Relaxed point defects in Se3Ca4Sb2Al2 (R-3m)

Each is one defect in a periodic cell, named by the atoms that it adds and removes. Nearby atoms may have rearranged, and its site needn't be the most stable one. Unless it was free, the lattice is the bulk crystal's, which may come from another functional.

One interstitial Al atom (Al15Ca28Sb14Se21, charge -1), loosely relaxed in r2SCAN:
78
Lattice="-8.5061 -7.3665 0 2.1265 -11.0497 0 0 -2.4555 19.1153" pbc="T T T"
Se -4.262 -14.801 0.001
Ca -0.086 -9.91 1.593
Ca -4.26 -9.833 1.603
Ca -2.051 -6.215 1.625
Ca -0.027 -2.539 1.634
Ca -6.371 -13.564 1.703
Ca -2.131 -13.587 1.691
Ca -6.403 -6.264 1.707
Se -6.669 -16.038 3.24
Se -6.409 -8.813 3.241
Se -4.21 -12.159 3.292
Se -2.149 -8.621 3.339
Se -4.005 -4.978 3.279
Se -0.013 -12.336 3.352
Se 0.028 -4.942 3.378
Al -4.288 -16.272 4.501
Ca -6.324 -18.485 4.919
Ca -4.342 -7.446 4.928
Ca -6.443 -11.018 5.032
Ca -2.019 -10.969 5.036
Ca 0.016 -7.369 5.043
Ca -2.135 -3.71 5.061
Ca -4.201 -13.748 5.557
Sb -4.244 -9.848 7.12
Sb 0.059 -9.786 7.141
Sb -2.145 -6.159 7.125
Sb -4.234 -17.159 7.199
Sb 0.013 -2.42 7.171
Sb -6.502 -13.387 7.377
Sb -1.944 -13.391 7.396
Al -2.123 -8.602 8.245
Al -6.363 -15.906 8.272
Al -6.346 -8.595 8.301
Al -4.227 -4.886 8.271
Al -4.241 -12.206 8.398
Al 0.155 -12.137 8.403
Al -0.156 -4.821 8.367
Al -6.367 -15.989 10.82
Al -2.112 -15.991 10.818
Al -2.125 -8.632 10.805
Al -4.24 -12.29 10.92
Al 0.062 -12.268 10.931
Al -6.365 -8.653 10.851
Al -0.044 -4.912 10.901
Sb -4.246 -7.394 11.946
Sb -0.013 -7.396 11.94
Sb -6.324 -18.41 12.019
Sb -4.248 -14.765 11.956
Sb -6.401 -11.086 12.014
Sb -2.111 -11.05 11.994
Sb -2.163 -3.677 12.019
Ca -6.389 -13.559 14.032
Ca -4.259 -9.846 14.039
Ca 0.002 -9.847 14.042
Ca -2.133 -6.172 14.031
Ca -4.232 -17.216 14.053
Ca -2.151 -13.527 14.053
Ca -0.008 -2.478 14.052
Se -6.38 -16.01 15.703
Se -2.134 -16.001 15.712
Se -4.269 -12.321 15.7
Se -0.008 -12.311 15.708
Se -6.376 -8.632 15.719
Se -2.134 -8.63 15.701
Se -0.005 -4.959 15.692
Ca -6.375 -18.473 17.413
Ca -4.277 -14.795 17.41
Ca -0.003 -14.788 17.392
Ca -6.39 -11.103 17.402
Ca -2.139 -11.093 17.391
Ca -4.26 -7.41 17.417
Ca -0.001 -7.41 17.391
Se -2.158 -13.587 19.043
Se 0.013 -9.874 19.037
Se -6.395 -13.577 19.056
Se -4.251 -9.865 19.056
Se -2.132 -6.193 19.051
Se -0.018 -2.529 19.056

One interstitial Al atom (Al15Ca28Sb14Se21, charge -3), loosely relaxed in r2SCAN:
78
Lattice="-8.5061 -7.3665 0 2.1265 -11.0497 0 0 -2.4555 19.1153" pbc="T T T"
Ca -6.872 -6.445 1.442
Ca -0.1 -9.824 1.638
Ca -6.348 -13.555 1.657
Ca -2.07 -13.517 1.699
Ca -4.306 -9.791 1.655
Ca -2.126 -6.111 1.726
Ca -0.053 -2.544 1.658
Al -4.85 -5.228 2.464
Se -6.536 -15.963 3.317
Se -4.188 -12.251 3.349
Se -6.493 -8.741 3.343
Se 0.095 -12.186 3.386
Se -2.144 -8.603 3.362
Se 0.136 -4.911 3.407
Se -3.511 -4.546 4.16
Ca -4.153 -14.815 4.83
Ca -4.32 -7.26 4.813
Ca -6.275 -18.318 5.009
Ca -6.26 -11.065 5.041
Ca -2.066 -11.044 5.021
Ca -0.017 -7.349 5.023
Ca -1.574 -3.354 5.35
Sb -4.156 -17.124 7.136
Sb -6.26 -13.498 7.108
Sb 0.074 -9.797 7.148
Sb -4.148 -9.728 7.119
Sb -2.054 -13.428 7.189
Sb -2.027 -6.114 7.193
Sb 0.261 -2.31 7.399
Al -6.312 -15.928 8.242
Al -4.166 -4.843 8.234
Al -4.191 -12.182 8.26
Al 0.067 -12.221 8.303
Al -2.028 -8.55 8.295
Al 0.119 -4.893 8.265
Al -6.136 -8.436 8.373
Al -6.38 -15.97 10.794
Al -2.115 -15.971 10.787
Al -4.264 -12.263 10.805
Al 0.005 -12.282 10.84
Al -2.119 -8.621 10.835
Al 0.025 -4.915 10.807
Al -6.32 -8.564 10.894
Sb -6.381 -18.407 11.946
Sb -4.263 -14.736 11.901
Sb -0.003 -7.368 11.931
Sb -2.125 -3.697 11.927
Sb -2.147 -11.066 11.964
Sb -6.385 -11.033 11.959
Sb -4.215 -7.343 12.004
Ca -4.301 -17.206 14.032
Ca -6.411 -13.519 14.003
Ca -2.176 -13.544 14.01
Ca -0.057 -9.822 14.022
Ca -2.149 -6.16 14.048
Ca -0.042 -2.467 14.025
Ca -4.289 -9.827 14.065
Se -6.454 -15.97 15.635
Se -4.3 -12.332 15.643
Se -0.082 -12.31 15.636
Se -0.052 -4.952 15.649
Se -2.202 -16.019 15.677
Se -6.447 -8.622 15.679
Se -2.179 -8.609 15.712
Ca -0.146 -14.813 17.335
Ca -6.44 -11.121 17.347
Ca -6.491 -18.426 17.353
Ca -4.329 -14.774 17.39
Ca -2.204 -11.085 17.4
Ca -0.043 -7.398 17.4
Ca -4.347 -7.427 17.554
Se -4.438 -17.205 18.93
Se 1.872 -13.645 18.906
Se -4.367 -9.96 18.955
Se -6.431 -13.541 19.063
Se -2.207 -13.546 19.066
Se -0.078 -9.84 19.062
Se -2.119 -6.162 19.052

One interstitial Al atom (Al15Ca28Sb14Se21, charge -2, atomic moments summing to 0.3 μB), loosely relaxed in r2SCAN:
78
Lattice="-8.5061 -7.3665 0 2.1265 -11.0497 0 0 -2.4555 19.1153" pbc="T T T"
Ca -6.892 -6.445 1.442
Ca -4.303 -9.806 1.641
Ca -0.106 -9.82 1.642
Ca -6.347 -13.554 1.668
Ca -2.068 -13.461 1.691
Ca -2.104 -6.11 1.725
Ca -0.055 -2.548 1.66
Al -4.862 -5.149 2.428
Se -6.541 -15.969 3.332
Se -6.467 -8.695 3.343
Se -4.193 -12.243 3.354
Se 0.09 -12.197 3.389
Se -2.161 -8.594 3.357
Se 0.138 -4.898 3.41
Se -3.522 -4.613 4.175
Ca -4.154 -14.786 4.873
Ca -4.295 -7.293 4.889
Ca -6.297 -18.326 5.04
Ca -2.066 -11.038 5.038
Ca -0.015 -7.342 5.042
Ca -6.262 -11.055 5.058
Ca -1.595 -3.372 5.369
Sb -4.162 -17.127 7.133
Sb -6.268 -13.493 7.112
Sb 0.065 -9.794 7.148
Sb -4.153 -9.738 7.132
Sb -2.056 -13.427 7.183
Sb -2.025 -6.111 7.204
Sb 0.249 -2.316 7.384
Al -6.319 -15.926 8.238
Al -4.171 -4.842 8.235
Al -4.192 -12.191 8.268
Al 0.065 -12.22 8.298
Al -2.033 -8.549 8.297
Al 0.118 -4.89 8.274
Al -6.15 -8.441 8.373
Al -6.374 -15.973 10.788
Al -2.116 -15.97 10.786
Al -4.259 -12.266 10.811
Al 0.005 -12.286 10.833
Al -2.117 -8.621 10.835
Al 0.028 -4.917 10.812
Al -6.321 -8.566 10.895
Sb -6.384 -18.411 11.938
Sb -4.262 -14.737 11.903
Sb 0.004 -7.374 11.927
Sb -2.124 -3.697 11.922
Sb -2.139 -11.065 11.958
Sb -6.381 -11.036 11.958
Sb -4.213 -7.342 11.996
Ca -4.3 -17.21 14.013
Ca -6.408 -13.522 13.995
Ca -2.174 -13.543 13.994
Ca -4.283 -9.83 14.045
Ca -0.054 -9.828 14.013
Ca -2.148 -6.16 14.031
Ca -0.043 -2.467 14.014
Se -6.446 -15.974 15.645
Se -4.293 -12.335 15.643
Se -0.079 -12.314 15.638
Se -0.051 -4.955 15.647
Se -2.205 -16.022 15.674
Se -6.442 -8.627 15.677
Se -2.174 -8.61 15.707
Ca -6.487 -18.428 17.336
Ca -0.142 -14.815 17.315
Ca -6.438 -11.127 17.334
Ca -4.331 -14.776 17.383
Ca -2.198 -11.078 17.388
Ca -0.047 -7.395 17.392
Ca -4.34 -7.435 17.513
Se 1.87 -13.649 18.904
Se -4.413 -17.225 18.959
Se -4.364 -9.966 18.954
Se -6.431 -13.544 19.065
Se -2.202 -13.539 19.052
Se -0.062 -9.839 19.065
Se -2.134 -6.164 19.062

One interstitial Sb atom (Al14Ca28Sb15Se21, charge +1), loosely relaxed in r2SCAN:
78
Lattice="-8.5061 -7.3665 0 2.1265 -11.0497 0 0 -2.4555 19.1153" pbc="T T T"
Ca -6.41 -13.486 1.649
Ca -2.155 -13.489 1.649
Ca -4.288 -9.804 1.641
Ca -0.037 -9.808 1.647
Ca -6.415 -6.115 1.643
Ca -2.159 -6.122 1.647
Ca -0.044 -2.434 1.643
Se -6.401 -15.949 3.338
Se -4.267 -12.269 3.339
Se -6.437 -8.566 3.345
Se -0.03 -4.889 3.328
Se -0.036 -12.264 3.363
Se -2.182 -8.583 3.357
Se -4.267 -4.903 3.355
Ca -6.372 -11.015 4.942
Ca -0.033 -7.381 4.945
Ca -6.444 -18.368 5.006
Ca -4.231 -14.749 5.014
Ca -2.167 -11.043 5.018
Ca -4.347 -7.358 4.993
Ca -2.135 -3.676 5.015
Sb -6.416 -13.467 6.871
Sb -2.177 -6.222 7.013
Sb -4.339 -17.216 7.147
Sb -2.133 -13.503 7.141
Sb -4.27 -9.782 7.121
Sb -0.047 -9.797 7.108
Sb 0.066 -2.444 7.063
Al -6.436 -15.906 8.126
Al -4.299 -12.267 8.123
Al 0.022 -12.251 8.206
Al -4.296 -4.939 8.207
Al -6.392 -8.606 8.309
Al -2.156 -8.584 8.275
Sb -1.299 -4.212 8.838
Al -6.575 -13.379 9.516
Al -6.451 -15.862 10.778
Al -2.119 -15.942 10.787
Al -4.349 -12.266 10.775
Al -0.022 -12.279 10.784
Al -2.184 -8.58 10.826
Al -6.417 -8.54 10.856
Al 0.069 -4.944 11.081
Sb -6.45 -18.333 11.885
Sb -4.282 -14.712 11.895
Sb -2.182 -11.057 11.861
Sb -4.286 -7.325 11.953
Sb -6.36 -10.948 12.059
Sb -0.095 -7.411 12.054
Sb -2.204 -3.629 12.071
Ca -4.3 -17.159 14.025
Ca -6.413 -13.488 14.06
Ca -2.207 -13.458 14.078
Ca -4.256 -9.762 14.073
Ca -0.06 -9.84 14.069
Ca -2.194 -6.111 14.092
Ca -0.04 -2.391 14.054
Se -6.419 -15.944 15.7
Se -2.189 -15.931 15.716
Se -0.049 -12.253 15.715
Se -4.3 -12.241 15.716
Se -6.419 -8.55 15.701
Se -2.163 -8.577 15.729
Se -0.039 -4.876 15.701
Ca -6.418 -18.391 17.406
Ca -4.297 -14.71 17.408
Ca -0.041 -14.712 17.402
Ca -6.426 -11.018 17.399
Ca -2.166 -11.029 17.423
Ca -4.3 -7.338 17.41
Ca -0.031 -7.341 17.402
Se -4.291 -17.166 19.088
Se -6.418 -13.48 19.084
Se -2.162 -13.486 19.088
Se 2.086 -13.483 19.083
Se -4.295 -9.8 19.086
Se -0.034 -9.801 19.089
Se -2.163 -6.118 19.081

One interstitial Sb atom (Al14Ca28Sb15Se21, charge +3), loosely relaxed in r2SCAN:
78
Lattice="-8.5061 -7.3665 0 2.1265 -11.0497 0 0 -2.4555 19.1153" pbc="T T T"
Se -6.378 -11.051 -0.001
Se -4.252 -7.37 0.003
Ca -6.377 -13.506 1.658
Ca -2.127 -13.51 1.655
Ca -4.251 -9.824 1.667
Ca -0.005 -9.821 1.656
Ca -6.381 -6.146 1.656
Ca -2.119 -6.141 1.664
Ca -0.002 -2.457 1.66
Se -6.38 -15.962 3.383
Se -4.245 -12.293 3.382
Se -0.011 -12.276 3.377
Se -6.392 -8.601 3.385
Se -2.114 -8.585 3.391
Se -4.252 -4.923 3.378
Se 0.014 -4.911 3.389
Ca -6.403 -18.417 4.965
Ca -4.244 -14.763 4.967
Ca -6.347 -11.063 4.994
Ca -2.135 -11.032 4.985
Ca -4.272 -7.389 4.983
Ca 0.027 -7.353 4.991
Ca -2.127 -3.682 4.969
Sb -2.156 -13.498 7.137
Sb -4.247 -9.819 7.109
Sb -0.003 -9.779 7.136
Sb -2.137 -6.16 7.098
Sb 0.023 -2.447 7.104
Sb -4.316 -17.227 7.151
Sb -6.298 -13.527 7.205
Al -0.004 -12.17 8.2
Al -4.369 -4.963 8.196
Al 0.083 -4.954 8.183
Al -6.397 -15.966 8.314
Al -4.233 -12.212 8.311
Al -6.362 -8.627 8.274
Al -2.168 -8.588 8.268
Sb -2.13 -3.705 9.33
Al -6.381 -15.981 10.844
Al -4.248 -12.262 10.841
Al -6.371 -8.592 10.808
Al -2.113 -8.609 10.804
Al -2.172 -16.003 10.936
Al -0.001 -12.212 10.927
Al 0.075 -4.946 10.927
Sb -4.269 -14.717 11.933
Sb -4.244 -7.396 11.939
Sb -0.012 -7.376 11.946
Sb -6.363 -18.424 11.959
Sb -6.371 -11.019 11.958
Sb -2.139 -11.03 11.972
Sb -2.126 -3.678 12.222
Ca -4.244 -17.177 14.101
Ca -6.399 -13.5 14.099
Ca -2.208 -13.462 14.147
Ca -4.256 -9.82 14.122
Ca 0.009 -9.833 14.106
Ca -2.131 -6.226 14.155
Ca 0.072 -2.411 14.164
Se -6.378 -15.958 15.707
Se -2.126 -15.957 15.713
Se -4.288 -12.266 15.734
Se -0.005 -12.283 15.717
Se -6.352 -8.573 15.743
Se -2.124 -8.627 15.742
Se -0.006 -4.911 15.716
Ca -6.384 -18.41 17.442
Ca -4.258 -14.738 17.443
Ca -0.002 -14.734 17.433
Ca 0.008 -7.368 17.444
Ca -2.128 -11.06 17.455
Ca -6.387 -11.049 17.457
Ca -4.245 -7.363 17.457
Se -4.255 -17.192 19.109
Se -2.131 -13.51 19.11
Se 2.122 -13.503 19.108
Se 0.003 -9.822 19.109
Se -2.121 -6.14 19.11

One interstitial Sb atom (Al14Ca28Sb15Se21, charge -1), loosely relaxed in r2SCAN:
78
Lattice="-8.5061 -7.3665 0 2.1265 -11.0497 0 0 -2.4555 19.1153" pbc="T T T"
Se -6.407 -11.094 0.144
Se -2.151 -11.073 0.132
Se -4.251 -7.42 0.15
Se -0.039 -7.394 0.142
Se -2.151 -3.695 0.13
Se -4.286 -14.733 0.157
Se 2.061 -11.093 0.172
Ca -6.407 -6.17 1.748
Ca -6.406 -13.537 1.797
Ca -2.163 -13.527 1.786
Ca -4.269 -9.848 1.788
Ca -0.031 -9.849 1.798
Ca -2.159 -6.166 1.784
Ca -0.03 -2.488 1.793
Se -0.03 -12.312 3.448
Se -6.394 -15.988 3.466
Se -4.287 -12.295 3.475
Se -6.382 -8.633 3.469
Se -2.15 -8.596 3.486
Se -4.305 -4.951 3.463
Se -0.026 -4.949 3.472
Ca -6.369 -18.47 5.072
Ca -4.288 -14.75 5.133
Ca -6.405 -11.091 5.136
Ca -2.14 -11.041 5.078
Ca -0.004 -7.392 5.139
Ca -2.19 -3.734 5.073
Ca -4.279 -7.39 5.157
Sb -2.142 -13.424 7.082
Sb 0.08 -9.906 7.092
Sb -0.119 -2.541 7.082
Sb -4.289 -17.204 7.203
Sb -6.404 -13.523 7.225
Sb -4.277 -9.866 7.196
Sb -2.137 -6.169 7.199
Al -6.524 -8.679 8.159
Al -2.044 -8.688 8.16
Al -4.281 -4.805 8.157
Al -6.422 -15.97 8.339
Al -4.271 -12.308 8.336
Al -0.029 -12.303 8.342
Al -0.033 -4.921 8.339
Al -2.138 -15.761 10.66
Al -6.554 -8.713 10.662
Al -1.942 -8.737 10.665
Sb -4.233 -7.369 10.842
Al -6.418 -15.984 10.895
Al -4.26 -12.324 10.892
Al -0.013 -12.309 10.922
Al 0.012 -4.919 10.897
Sb -6.375 -18.434 11.997
Sb -4.262 -14.788 12.008
Sb -6.369 -11.037 11.998
Sb -2.161 -11.045 12.019
Sb -0.057 -7.376 12.013
Sb -2.166 -3.741 12.014
Se -4.37 -7.452 13.341
Ca -6.43 -13.5 14.133
Ca -0.05 -2.48 14.127
Ca -2.142 -13.567 14.15
Ca -0.032 -9.843 14.157
Ca -4.409 -17.096 14.295
Ca -4.24 -10.026 14.307
Ca -2.112 -6.147 14.275
Se -0.076 -12.293 15.808
Se -0.024 -4.947 15.847
Se -6.49 -15.904 15.864
Se -2.125 -15.895 15.928
Se -4.271 -12.428 15.863
Se -2.062 -8.672 15.921
Sb -6.458 -8.649 15.895
Ca -0.009 -14.726 17.54
Ca -4.262 -7.387 17.542
Ca -6.455 -18.434 17.563
Ca -4.283 -14.783 17.571
Ca -6.418 -11.116 17.582
Ca -2.154 -11.096 17.552
Ca -0.039 -7.378 17.565

One interstitial Sb atom (Al14Ca28Sb15Se21, charge +2, atomic moments summing to 0.4 μB), loosely relaxed in r2SCAN:
78
Lattice="-8.5061 -7.3665 0 2.1265 -11.0497 0 0 -2.4555 19.1153" pbc="T T T"
Se -4.254 -7.365 0.001
Ca -6.379 -13.499 1.67
Ca -2.129 -13.505 1.662
Ca -4.253 -9.822 1.669
Ca -0.006 -9.816 1.662
Ca -6.381 -6.137 1.664
Ca -2.122 -6.135 1.67
Ca -0.003 -2.453 1.664
Se -6.376 -15.944 3.37
Se -4.253 -12.285 3.38
Se -0.013 -12.273 3.361
Se -6.388 -8.597 3.365
Se -2.123 -8.584 3.37
Se -4.252 -4.912 3.373
Se 0.008 -4.9 3.384
Ca -6.399 -18.401 4.961
Ca -4.235 -14.746 5
Ca -6.359 -11.047 5.02
Ca -2.139 -11.032 5.002
Ca -4.272 -7.388 4.989
Ca 0.014 -7.35 5.001
Ca -2.129 -3.669 4.995
Sb -4.318 -17.216 7.105
Sb -2.131 -13.495 7.149
Sb -4.252 -9.813 7.114
Sb -0.011 -9.781 7.071
Sb -2.155 -6.158 7.087
Sb 0.018 -2.413 7.087
Sb -6.305 -13.526 7.219
Al 0.069 -4.916 8.112
Al -2.141 -8.591 8.236
Al -4.383 -4.941 8.222
Al -6.418 -15.995 8.279
Al -4.216 -12.218 8.292
Al 0 -12.178 8.252
Al -6.37 -8.597 8.253
Sb -2.056 -3.853 9.495
Al -6.372 -16.002 10.822
Al -4.226 -12.275 10.829
Al -6.378 -8.586 10.797
Al -2.123 -8.623 10.784
Al -2.191 -16.023 10.906
Al 0.016 -12.206 10.868
Al 0.082 -4.966 10.96
Sb -4.283 -14.72 11.945
Sb -6.356 -11.022 11.948
Sb -4.243 -7.403 11.943
Sb -0.011 -7.404 11.938
Sb -6.359 -18.427 11.982
Sb -2.131 -11.04 11.982
Sb -2.136 -3.665 12.322
Ca -4.244 -17.175 14.081
Ca -6.4 -13.506 14.087
Ca -2.227 -13.453 14.143
Ca -4.247 -9.82 14.105
Ca 0.01 -9.846 14.09
Ca -2.134 -6.24 14.14
Ca 0.083 -2.404 14.156
Se -6.381 -15.961 15.716
Se -2.128 -15.959 15.72
Se -4.295 -12.263 15.747
Se -0.007 -12.283 15.73
Se -0.004 -4.914 15.722
Se -6.346 -8.571 15.75
Se -2.12 -8.631 15.751
Ca -6.385 -18.408 17.439
Ca -4.26 -14.74 17.439
Ca -0.004 -14.734 17.428
Ca 0.008 -7.369 17.441
Ca -2.127 -11.059 17.457
Ca -6.39 -11.045 17.456
Ca -4.245 -7.36 17.455
Se -4.257 -17.187 19.109
Se -6.379 -13.505 19.112
Se -2.133 -13.51 19.108
Se 2.121 -13.498 19.107
Se 0.003 -9.818 19.111
Se -2.122 -6.137 19.108

One interstitial Se atom (Al14Ca28Sb14Se22, charge +2), relaxed in r2SCAN:
78
Lattice="-8.5061 -7.3665 0 2.1265 -11.0497 0 0 -2.4555 19.1153" pbc="T T T"
Se 2.115 -11.033 -0.001
Se -4.255 -7.348 0.001
Ca -6.378 -6.116 1.649
Ca -6.386 -13.474 1.662
Ca -2.133 -13.49 1.665
Ca -4.251 -9.804 1.663
Ca -0.018 -9.795 1.658
Ca -2.125 -6.126 1.682
Ca -0.016 -2.448 1.661
Se -6.399 -8.582 3.338
Se -6.37 -15.913 3.353
Se -4.251 -12.261 3.375
Se -0.019 -12.246 3.352
Se -2.133 -8.562 3.408
Se -4.248 -4.904 3.391
Se -0.001 -4.899 3.401
Ca -6.397 -18.345 4.933
Ca -4.231 -14.71 5.015
Ca -6.351 -11.024 4.992
Ca -2.134 -11.031 5.031
Ca -4.347 -7.386 4.973
Ca 0.044 -7.386 5.014
Ca -2.136 -3.619 4.987
Sb 0.024 -2.278 7.022
Sb -4.314 -17.17 7.105
Sb -2.114 -13.5 7.139
Sb -4.257 -9.796 7.123
Sb -0.004 -9.845 7.128
Sb -2.169 -6.208 7.09
Sb -6.34 -13.512 7.211
Al 0.06 -4.74 7.765
Al -6.441 -15.987 8.304
Al -0.012 -12.282 8.294
Al -4.214 -12.221 8.277
Al -2.114 -8.649 8.263
Al -6.352 -8.541 8.268
Al -4.396 -4.872 8.264
Se -1.628 -4.879 9.525
Al -6.357 -15.976 10.85
Al -4.201 -12.298 10.817
Al -2.153 -8.589 10.825
Al -6.402 -8.549 10.813
Al -2.208 -15.971 10.854
Al 0.016 -12.213 10.855
Al 0.032 -5.037 11.316
Sb -6.35 -11.026 11.886
Sb -6.376 -18.402 11.995
Sb -4.29 -14.703 11.985
Sb -2.135 -11.03 11.975
Sb -4.262 -7.359 11.962
Sb -0.008 -7.502 12.066
Sb -2.176 -3.589 12.077
Ca -4.258 -17.168 14.078
Ca -6.379 -13.512 14.119
Ca -2.213 -13.455 14.132
Ca 0.002 -9.872 14.142
Ca -4.247 -9.8 14.086
Ca -2.154 -6.165 14.12
Ca 0.044 -2.417 14.112
Se -6.379 -15.959 15.746
Se -2.134 -15.94 15.723
Se -0.011 -12.297 15.737
Se -4.283 -12.246 15.745
Se -6.37 -8.578 15.731
Se -2.134 -8.599 15.745
Se -0.008 -4.899 15.72
Ca -6.382 -18.407 17.443
Ca -4.262 -14.724 17.442
Ca -0.006 -14.73 17.435
Ca -6.394 -11.028 17.446
Ca -4.255 -7.353 17.438
Ca -0.003 -7.356 17.436
Ca -2.135 -11.037 17.453
Se -4.255 -17.173 19.109
Se -6.386 -13.485 19.11
Se -2.136 -13.492 19.11
Se -0.005 -9.806 19.11
Se -2.133 -6.131 19.112

One interstitial Se atom (Al14Ca28Sb14Se22, charge -2), relaxed in r2SCAN:
78
Lattice="-8.5061 -7.3665 0 2.1265 -11.0497 0 0 -2.4555 19.1153" pbc="T T T"
Ca -6.399 -13.483 1.61
Ca -2.119 -13.499 1.589
Ca -4.246 -9.832 1.586
Ca -0.013 -9.819 1.587
Ca -2.092 -6.134 1.605
Ca -0.009 -2.486 1.603
Ca -6.376 -6.143 1.775
Se -6.507 -15.889 3.194
Se -6.383 -8.75 3.182
Se -4.112 -4.842 3.195
Se -0.049 -12.292 3.27
Se -4.239 -12.225 3.27
Se -2.085 -8.626 3.275
Se 0.004 -4.909 3.331
Ca -6.437 -18.456 4.854
Ca -4.244 -14.665 4.857
Ca -4.181 -7.404 4.86
Ca -6.374 -11.045 5.014
Ca -2.132 -11.048 5.04
Ca 0.014 -7.375 5.022
Ca -2.125 -3.678 5.023
Se -4.246 -17.197 5.676
Sb -6.351 -13.519 7.08
Sb -2.149 -13.521 7.111
Sb -4.282 -9.783 7.115
Sb 0.025 -9.843 7.11
Sb -2.138 -6.136 7.102
Sb 0.028 -2.427 7.095
Al -4.27 -12.256 8.238
Al -0.006 -12.299 8.236
Al -2.119 -8.594 8.232
Al 0.013 -4.901 8.214
Al -6.505 -15.871 8.385
Al -6.397 -8.685 8.402
Al -4.146 -4.834 8.401
Sb -4.266 -17.146 8.803
Al -4.272 -12.286 10.817
Al 0.022 -12.313 10.815
Al -2.106 -8.583 10.811
Al 0.015 -4.927 10.815
Al -6.375 -15.944 10.908
Al -2.096 -15.946 10.922
Al -6.388 -8.644 10.922
Sb -2.128 -11.055 11.902
Sb -6.421 -18.422 12.007
Sb -4.245 -14.687 12.026
Sb -6.386 -11.121 12.042
Sb -4.23 -7.392 11.992
Sb -0.057 -7.337 12.036
Sb -2.055 -3.66 12.037
Ca -4.253 -17.191 13.986
Ca -6.395 -13.525 14.048
Ca -2.11 -13.489 14.005
Ca -4.25 -9.842 13.997
Ca -0.025 -9.817 14.002
Ca -2.148 -6.12 14.045
Ca 0.018 -2.445 14.049
Se -6.378 -15.985 15.695
Se -2.139 -15.957 15.705
Se -4.246 -12.272 15.711
Se -0.007 -12.263 15.714
Se -6.365 -8.587 15.706
Se -2.144 -8.605 15.702
Se 0.003 -4.903 15.731
Ca -0.003 -7.373 17.346
Ca -6.372 -18.422 17.382
Ca -4.258 -14.745 17.359
Ca 0.007 -14.723 17.364
Ca -6.373 -11.04 17.385
Ca -2.138 -11.041 17.371
Ca -4.26 -7.372 17.384
Se -6.384 -13.522 19.012
Se -2.13 -13.511 19.021
Se -0.003 -9.812 19.015
Se -2.114 -6.137 19.011
Se -4.259 -17.197 19.065
Se -8.497 -9.82 19.065
Se -4.256 -9.812 19.071

Ca in place of one Al atom (Al13Ca29Sb14Se21, charge +1), loosely relaxed in r2SCAN:
77
Lattice="-8.5061 -7.3665 0 2.1265 -11.0497 0 0 -2.4555 19.1153" pbc="T T T"
Ca -6.376 -13.504 1.692
Ca -2.125 -13.506 1.702
Ca -4.25 -9.823 1.706
Ca 0 -9.825 1.696
Ca -6.375 -6.139 1.696
Ca -2.119 -6.144 1.702
Ca 0.006 -2.454 1.701
Se -6.376 -15.962 3.358
Se -4.258 -12.281 3.377
Se 0.003 -12.281 3.382
Se -6.371 -8.586 3.382
Se -2.12 -8.602 3.379
Se -4.245 -4.916 3.379
Se 0.007 -4.91 3.377
Ca -4.26 -14.743 5.047
Ca 0.016 -7.378 5.047
Ca -2.117 -3.69 5.049
Ca -6.371 -18.402 5.051
Ca -2.136 -11.065 5.066
Ca -6.378 -11.032 5.065
Ca -4.232 -7.367 5.074
Sb -4.226 -17.197 7.1
Sb -6.375 -13.473 7.081
Sb -2.136 -13.542 7.148
Sb -0.029 -9.842 7.085
Sb -4.253 -9.821 7.16
Sb -2.078 -6.141 7.153
Sb -0.015 -2.426 7.155
Al -4.279 -12.285 8.187
Al -0.041 -12.248 8.189
Al -6.383 -8.563 8.197
Al -2.11 -8.607 8.198
Al -4.251 -4.951 8.194
Al 0.044 -4.887 8.195
Ca -6.401 -15.943 8.88
Al -0.096 -12.317 10.743
Al -4.282 -12.211 10.746
Al -4.168 -4.996 10.745
Al 0.036 -4.82 10.747
Al -2.149 -8.669 10.753
Al -6.282 -8.602 10.755
Sb -6.392 -18.501 11.832
Sb -4.171 -14.7 11.835
Sb -2.15 -11.066 11.95
Sb -0.064 -7.309 11.86
Sb -2.128 -3.685 11.925
Al -6.372 -15.968 11.959
Sb -6.376 -11.02 11.951
Sb -4.218 -7.38 11.953
Ca -4.188 -17.235 14.09
Ca -2.099 -13.493 14.062
Ca -6.371 -13.43 14.089
Ca -0.074 -9.851 14.087
Ca -4.253 -9.822 14.053
Ca -2.147 -6.118 14.064
Ca -0.008 -2.487 14.058
Se -6.379 -15.963 15.683
Se -2.126 -15.949 15.709
Se -4.239 -12.277 15.712
Se 0.012 -12.281 15.706
Se -6.388 -8.605 15.707
Se -2.132 -8.582 15.711
Se -0.008 -4.914 15.71
Ca -6.375 -18.413 17.436
Ca -4.257 -14.735 17.435
Ca -6.378 -11.049 17.444
Ca -2.123 -11.049 17.444
Ca -4.253 -7.366 17.444
Ca 0.004 -7.372 17.434
Ca 0.002 -14.733 17.452
Se -4.248 -17.189 19.1
Se -6.378 -13.504 19.1
Se -2.127 -13.507 19.102
Se -8.503 -9.823 19.101
Se -4.249 -9.823 19.1
Se 0.003 -9.823 19.098
Se -2.125 -6.14 19.104
